Relaxed surfaces of BaLaCu2O6 (Fm-3m)

Miller indices refer to the conventional cell with roughly a = 7.8 Å. A slab's termination, or an adsorbate's site, needn't be the most stable one. Unless it was free, the lattice is the bulk crystal's, which may come from another functional.

A (110) slab (4 Ba, 8 Cu, 4 La and 24 O atoms), relaxed in r2SCAN with the first 16 atoms held:
40
Lattice="5.4926 0 0 0 7.7677 0 0 0 26.7851" pbc="T T F"
O 0 0 12.019
La 2.746 0 12.019
Cu 0 1.942 12.019
O 0 3.884 12.019
Ba 2.746 3.884 12.019
Cu 0 5.826 12.019
O 1.373 1.942 13.393
O 4.119 1.942 13.393
O 1.373 5.826 13.393
O 4.119 5.826 13.393
Ba 0 0 14.766
O 2.746 0 14.766
Cu 2.746 1.942 14.766
La 0 3.884 14.766
O 2.746 3.884 14.766
Cu 2.746 5.826 14.766
O 1.208 2.138 8.217
O 4.285 5.629 8.217
Ba 0 0 9.083
O 2.746 3.884 9.187
Cu 2.615 1.97 9.329
Cu 2.878 5.797 9.329
O 2.746 0 9.389
La 0 3.884 9.388
O 4.197 2.003 10.413
O 1.295 5.765 10.413
O 1.42 1.853 10.804
O 4.073 5.915 10.804
O 4.166 2.031 15.981
O 1.327 5.737 15.981
O 1.451 1.881 16.372
O 4.042 5.887 16.372
La 2.746 0 17.397
O 0 3.884 17.396
Cu 5.361 1.913 17.456
Cu 0.132 5.854 17.456
O 0 0 17.598
Ba 2.746 3.884 17.702
O 3.954 1.745 18.568
O 1.539 6.022 18.568

A (110) slab (4 Ba, 8 Cu, 4 La and 24 O atoms), relaxed in r2SCAN with the first 20 atoms held:
40
Lattice="5.4926 0 0 0 7.7677 0 0 0 25.412" pbc="T T F"
O 0 0 10.646
La 2.746 0 10.646
Cu 0 1.942 10.646
O 0 3.884 10.646
Ba 2.746 3.884 10.646
Cu 0 5.826 10.646
O 1.373 1.942 12.019
O 4.119 1.942 12.019
O 1.373 5.826 12.019
O 4.119 5.826 12.019
Ba 0 0 13.393
O 2.746 0 13.393
Cu 2.746 1.942 13.393
La 0 3.884 13.393
O 2.746 3.884 13.393
Cu 2.746 5.826 13.393
O 1.373 1.942 14.766
O 4.119 1.942 14.766
O 1.373 5.826 14.766
O 4.119 5.826 14.766
O 2.746 3.884 7.525
O 2.746 0 7.681
Ba 0 0 7.94
Cu 2.746 1.956 7.85
Cu 2.746 5.812 7.85
La 0 3.884 8.32
O 1.292 1.972 9.152
O 4.2 1.972 9.152
O 1.292 5.796 9.152
O 4.2 5.796 9.152
O 0 3.884 15.91
O 0 0 15.998
La 2.746 0 16.224
Cu 0 1.919 16.156
Cu 0 5.849 16.156
Ba 2.746 3.884 16.513
O 1.371 1.76 17.307
O 4.121 1.76 17.307
O 1.371 6.007 17.307
O 4.121 6.007 17.307

A (311) slab (10 Ba, 20 Cu, 10 La and 60 O atoms), relaxed in r2SCAN with the first 38 atoms held:
100
Lattice="5.4926 0 0 0 18.2168 0 0 0 27.5102" pbc="T T F"
O 1.373 2.07 11.999
O 4.119 2.07 11.999
La 0 6.624 11.999
O 2.746 6.624 11.999
O 1.373 11.178 11.999
O 4.119 11.178 11.999
O 0 15.733 11.999
La 2.746 15.733 11.999
Cu 0 3.312 12.584
Cu 2.746 12.421 12.584
Ba 0 0 13.17
O 2.746 0 13.17
O 1.373 4.554 13.17
O 4.119 4.554 13.17
O 0 9.108 13.17
Ba 2.746 9.108 13.17
O 1.373 13.663 13.17
O 4.119 13.663 13.17
Cu 2.746 5.796 13.755
Cu 0 14.905 13.755
O 0 2.484 14.341
La 2.746 2.484 14.341
O 1.373 7.038 14.341
O 4.119 7.038 14.341
La 0 11.593 14.341
O 2.746 11.593 14.341
O 1.373 16.147 14.341
O 4.119 16.147 14.341
Cu 0 8.28 14.926
Cu 2.746 17.389 14.926
O 1.373 0.414 15.512
O 4.119 0.414 15.512
Ba 0 4.968 15.512
O 2.746 4.968 15.512
O 1.373 9.522 15.512
O 4.119 9.522 15.512
O 0 14.077 15.512
Ba 2.746 14.077 15.512
Cu 2.746 2.96 8.205
O 2.039 12.641 8.261
O 3.454 12.641 8.261
O 1.107 3.565 8.37
O 4.386 3.565 8.37
Ba 0 8.252 8.491
Ba 2.746 17.343 8.467
O 2.746 8.591 8.641
O 0 17.755 8.618
Cu 0 4.947 9.1
Cu 2.746 14.168 9.133
O 2.746 1.601 9.493
O 1.252 6.209 9.673
O 4.241 6.209 9.673
O 0 10.642 9.71
O 1.473 15.354 9.69
O 4.02 15.354 9.69
La 0 1.638 9.86
La 2.746 10.667 9.891
Cu 2.746 7.453 10.173
Cu 0 16.622 10.167
Ba 0 13.257 10.718
O 1.342 8.646 10.84
O 4.151 8.646 10.84
O 1.409 17.815 10.807
O 4.084 17.815 10.807
O 0 4.119 10.927
Ba 2.746 4.226 10.867
O 2.746 13.225 10.911
Cu 2.746 0.821 11.419
Cu 0 9.906 11.422
Cu 0 1.664 16.074
Cu 2.746 10.731 16.096
La 2.746 7.306 16.397
O 0 7.5 16.628
O 2.746 16.568 16.59
O 1.384 2.928 16.661
O 4.108 2.928 16.661
O 1.384 11.967 16.72
O 4.109 11.967 16.72
La 0 16.549 16.857
Cu 2.746 4.165 17.333
Cu 0 13.22 17.352
O 0 1.071 17.839
O 1.294 5.406 17.927
O 4.199 5.406 17.927
Ba 0 9.896 17.918
O 1.466 14.376 17.946
O 4.027 14.376 17.946
Ba 2.746 0.763 17.986
O 2.746 9.946 18.114
Cu 2.746 15.741 18.375
Cu 0 6.62 18.497
La 0 3.397 18.625
La 2.746 12.534 18.693
O 1.421 16.848 18.798
O 4.072 16.848 18.798
O 2.746 3.278 18.954
O 0 12.317 18.993
Cu 2.746 8.442 19.19
O 1.161 7.769 19.378
O 4.332 7.769 19.378

A (211) slab (7 Ba, 14 Cu, 7 La and 42 O atoms), relaxed in r2SCAN with the first 26 atoms held:
70
Lattice="5.4926 0 0 0 13.454 0 0 0 26.899" pbc="T T F"
Cu 2.746 1.121 11.864
O 0 4.485 11.864
Ba 2.746 4.485 11.864
Cu 2.746 7.848 11.864
O 0 11.212 11.864
La 2.746 11.212 11.864
O 1.373 2.242 12.657
O 4.119 2.242 12.657
O 1.373 8.969 12.657
O 4.119 8.969 12.657
Ba 0 0 13.449
O 2.746 0 13.449
Cu 0 3.364 13.449
La 0 6.727 13.449
O 2.746 6.727 13.449
Cu 0 10.091 13.449
O 1.373 4.485 14.242
O 4.119 4.485 14.242
O 1.373 11.212 14.242
O 4.119 11.212 14.242
O 0 2.242 15.035
La 2.746 2.242 15.035
Cu 2.746 5.606 15.035
O 0 8.969 15.035
Ba 2.746 8.969 15.035
Cu 2.746 12.333 15.035
O 2.946 8.771 7.729
O 4.028 2.296 8.207
Ba 2.828 13.428 8.565
O 5.395 6.755 8.773
Cu 2.776 10.111 8.829
O 0.114 0.161 8.906
Cu 2.846 3.392 8.885
La 2.84 6.708 8.915
O 1.479 4.559 9.188
O 4.141 4.563 9.515
O 1.447 11.204 9.491
O 4.047 11.267 9.575
O 2.392 2.174 10.177
Cu 0.041 5.616 10.213
Ba 0.012 9.008 10.201
La 5.414 2.212 10.281
O 2.756 8.894 10.289
Cu 0.05 12.361 10.251
O 4.15 0.114 11.01
O 1.432 6.722 11.029
O 4.185 6.732 11.103
O 1.507 13.328 11.112
O 1.507 0.126 15.787
O 4.185 6.722 15.796
O 1.432 6.732 15.87
O 4.15 13.34 15.889
Cu 0.05 1.093 16.648
O 2.756 4.56 16.61
La 5.414 11.242 16.618
Ba 0.012 4.446 16.698
Cu 0.041 7.838 16.686
O 2.392 11.28 16.722
O 4.047 2.187 17.324
O 1.447 2.25 17.408
O 4.141 8.891 17.384
O 1.479 8.895 17.711
La 2.84 6.746 17.984
Cu 2.846 10.062 18.014
O 0.114 13.293 17.993
Cu 2.776 3.343 18.07
O 5.395 6.699 18.126
Ba 2.828 0.026 18.334
O 4.028 11.158 18.692
O 2.946 4.683 19.17

A (100) slab (3 Ba, 6 Cu, 3 La and 18 O atoms), relaxed in r2SCAN with the first 10 atoms held:
30
Lattice="5.4926 0 0 0 5.4926 0 0 0 25.5096" pbc="T T F"
Cu 2.746 0 11.784
O 1.373 1.373 11.784
O 4.119 1.373 11.784
Cu 0 2.746 11.784
O 1.373 4.119 11.784
O 4.119 4.119 11.784
La 0 0 13.726
O 2.746 0 13.726
O 0 2.746 13.726
Ba 2.746 2.746 13.726
Cu 2.746 0 7.897
Cu 0 2.746 7.897
O 1.464 1.464 7.964
O 4.029 1.464 7.964
O 1.464 4.029 7.964
O 4.029 4.029 7.964
La 2.746 2.746 9.743
Ba 0 0 9.764
O 2.746 0 9.893
O 0 2.746 9.893
Cu 2.746 0 15.691
O 1.369 1.369 15.719
O 4.124 1.369 15.719
Cu 0 2.746 15.691
O 1.369 4.124 15.719
O 4.124 4.124 15.719
La 2.746 2.746 17.211
Ba 0 0 17.64
O 2.746 0 17.663
O 0 2.746 17.663
